Relaxed structures from a DFT study of the aqueous half-reaction [MoOF2(OH)2]⁻ + H2O + e⁻ ⇌ [MoF2(OH)4]²⁻

They can include metastable forms and fragments. Learned potentials proposed many of the starting structures.

A dissolved species (2 F, 4 H, 1 Mo and 4 O atoms, charge -2, triplet), relaxed in B3LYP-D4 in a continuum of water:
11
pbc="F F F"
Mo -0.231 0.2 0.32
F -1.301 1.412 1.6
F -0.346 -1.363 1.622
O -0.113 1.709 -0.95
O 1.433 0.716 1.321
O 0.843 -0.96 -1.001
O -1.979 -0.471 -0.405
H 0.369 1.505 -1.767
H 2.232 0.271 0.998
H 0.974 -1.857 -0.661
H -1.881 -1.163 -1.077

A dissolved species (2 F, 2 H, 1 Mo and 3 O atoms, charge -2, triplet), relaxed in B3LYP-D4 in a continuum of water:
8
pbc="F F F"
Mo 0.285 -0.021 0.207
F -1.166 -1.393 -0.334
F 1.619 1.503 0.611
O 1.166 -1.217 1.239
O 0.842 0.064 -1.693
O -1.123 1.039 1.114
H 0.363 -0.57 -2.251
H -1.987 0.596 1.108

A dissolved species (2 F, 4 H, 1 Mo and 4 O atoms, charge -2, triplet), relaxed in B3LYP-D4 in a continuum of water:
11
pbc="F F F"
Mo -0.221 0.12 0.42
F -1.19 1.454 1.658
F -0.379 -1.341 1.83
O -0.085 1.558 -0.929
O 1.501 0.616 1.327
O 0.746 -1.242 -0.786
O -2.019 -0.502 -0.223
H 0.368 1.323 -1.754
H 2.269 0.131 0.989
H 0.98 -0.896 -1.66
H -1.969 -1.221 -0.871

A dissolved species (2 F, 4 H, 1 Mo and 4 O atoms, charge -2, triplet), relaxed in B3LYP-D4 in a continuum of water:
11
pbc="F F F"
Mo -0.134 0.116 0.312
F -0.975 1.789 1.17
F -0.264 -0.921 2.061
O 0.018 1.075 -1.41
O 1.647 0.752 0.988
O 0.708 -1.556 -0.549
O -1.994 -0.547 -0.054
H -0.314 1.987 -1.372
H 2.373 0.139 0.793
H 0.953 -1.41 -1.474
H -2.018 -1.425 -0.465

A dissolved species (2 F, 4 H, 1 Mo and 4 O atoms, charge -2, triplet), relaxed in B3LYP-D4 in a continuum of water:
11
pbc="F F F"
Mo -0.185 0.207 0.192
F -2.009 0.721 1.002
F 0.395 2.163 0.322
O 0.564 0.008 2.039
O 1.645 -0.34 -0.584
O -0.831 0.676 -1.648
O -0.834 -1.66 0.095
H 1.504 -0.229 2.067
H 1.655 -0.314 -1.552
H -1.728 1.044 -1.668
H -0.177 -2.276 -0.266

A dissolved species (2 F, 2 H, 1 Mo and 3 O atoms, charge -2, singlet), relaxed in B3LYP-D4 in a continuum of water:
8
pbc="F F F"
Mo 0.157 0.092 0.403
F -1.897 0.182 0.604
F 1.835 -0.218 -0.762
O -0.278 -1.833 -0.023
O 0.77 0.452 1.971
O -0.079 1.623 -0.893
H -1.223 -1.985 0.151
H 0.715 1.687 -1.451

A dissolved species (2 F, 4 H, 1 Mo and 4 O atoms, charge -2, singlet), relaxed in B3LYP-D4 in a continuum of water:
11
pbc="F F F"
Mo 0.464 0.014 -0.411
F 2.126 -1.282 -0.167
F -0.528 -1.616 0.442
O -1.44 0.751 -0.767
O 1.378 1.483 -0.427
O 0.348 -0.67 -2.305
O 0.383 0.29 1.958
H -0.109 -0.536 2.122
H -1.937 0.932 0.044
H -0.469 -0.365 -2.733
H -0.216 0.999 2.242

A dissolved species (2 F, 2 H, 1 Mo and 3 O atoms, charge -2, singlet), relaxed in B3LYP-D4 in a continuum of water:
8
pbc="F F F"
Mo 0.198 0.519 -0.023
F 1.64 0.081 1.373
F 1.84 0.684 -1.253
O -0.796 -0.956 0.951
O -0.54 2.044 0.261
O -0.606 -0.343 -1.682
H -1.346 -0.925 -1.446
H -0.389 -1.105 1.82

A dissolved species (2 F, 2 H, 1 Mo and 3 O atoms, charge -2, singlet), relaxed in B3LYP-D4 in a continuum of water:
8
pbc="F F F"
Mo 0.267 -0.026 -0.415
F -1.055 -1.346 0.458
F 1.278 1.782 -0.434
O 0.811 -0.799 -1.853
O -1.371 1.155 -0.517
O 1.307 -0.325 1.291
H -2.164 0.633 -0.31
H 0.926 -1.074 1.78

A dissolved species with 12 outer waters (2 F, 28 H, 1 Mo and 16 O atoms, charge -2, triplet), relaxed in B3LYP-D4 in a continuum of water:
47
pbc="F F F"
Mo 1.093 0.3 0.482
F -0.01 0.846 2.137
F 1.62 -1.45 1.418
O 0.484 1.965 -0.387
O 2.676 1.084 1.372
O 2.231 -0.217 -1.175
O -0.435 -0.806 -0.239
H 0.821 2.085 -1.3
H 3.522 0.899 0.918
H 1.968 -1.081 -1.54
H -0.127 -1.492 -0.865
O -2.608 -1.722 1.007
H -1.781 -1.388 0.554
H -3.298 -1.675 0.307
O -2.643 0.933 2.05
H -1.66 0.938 2.163
H -2.815 0.018 1.74
O 4.757 0.159 -0.462
H 3.846 -0.037 -0.828
H 5.101 0.875 -1.016
O 0.983 -3.905 0.624
H 1.213 -3.015 0.983
H 0.044 -4.051 0.888
O -4.342 -1.341 -1.159
H -3.67 -0.69 -1.495
H -5.114 -0.806 -0.922
O 2.524 3.445 2.721
H 2.634 2.564 2.283
H 1.833 3.872 2.171
O -1.689 -4.269 1.353
H -2.094 -3.372 1.227
H -2.133 -4.837 0.705
O -2.243 2.525 -0.227
H -1.267 2.396 -0.284
H -2.493 2.009 0.575
O -2.314 0.31 -1.916
H -1.603 -0.104 -1.364
H -2.449 1.168 -1.454
O 0.921 -2.757 -1.837
H 0.515 -3.298 -2.529
H 0.944 -3.323 -1.022
O 1.743 1.714 -2.93
H 2.538 2.264 -2.995
H 2.008 0.94 -2.351
O 0.563 4.363 0.906
H -0.322 4.47 1.285
H 0.525 3.493 0.43

A dissolved species with 12 outer waters (2 F, 28 H, 1 Mo and 16 O atoms, charge -2, triplet), relaxed in B3LYP-D4 in a continuum of water:
47
pbc="F F F"
Mo 0.983 0.351 0.121
F -0.107 1.195 1.653
F 1.642 -1.128 1.391
O 0.289 1.763 -1.074
O 2.559 1.368 0.754
O 2.098 -0.463 -1.428
O -0.523 -0.939 -0.235
H 0.645 1.718 -1.988
H 3.401 1.107 0.332
H 1.828 -1.375 -1.642
H -0.252 -1.7 -0.788
O -2.399 2.434 -1.038
H -1.439 2.221 -1.116
H -2.554 2.409 -0.064
O -1.748 -1.846 1.998
H -1.276 -1.514 1.188
H -2.649 -1.473 1.911
O 2.355 3.936 1.629
H 1.636 4.221 1.024
H 2.491 2.991 1.367
O 1.435 -3.738 0.911
H 1.514 -2.781 1.144
H 0.582 -4.028 1.312
O 0.347 4.381 -0.294
H 0.318 3.432 -0.578
H -0.546 4.563 0.036
O 4.635 0.104 -0.913
H 5.024 -0.609 -0.386
H 3.719 -0.221 -1.154
O -3.001 -0.288 -1.137
H -2.094 -0.559 -0.837
H -2.911 0.688 -1.234
O -2.619 2.039 1.724
H -1.692 1.697 1.742
H -3.182 1.236 1.707
O -1.044 -4.446 1.997
H -1.568 -4.925 1.338
H -1.415 -3.523 2
O 0.814 -3.051 -1.633
H 1.051 -3.452 -0.756
H 0.532 -3.784 -2.2
O 1.657 1.123 -3.503
H 2.433 1.695 -3.603
H 1.909 0.468 -2.787
O -4.06 -0.377 1.349
H -5.015 -0.538 1.377
H -3.803 -0.382 0.387
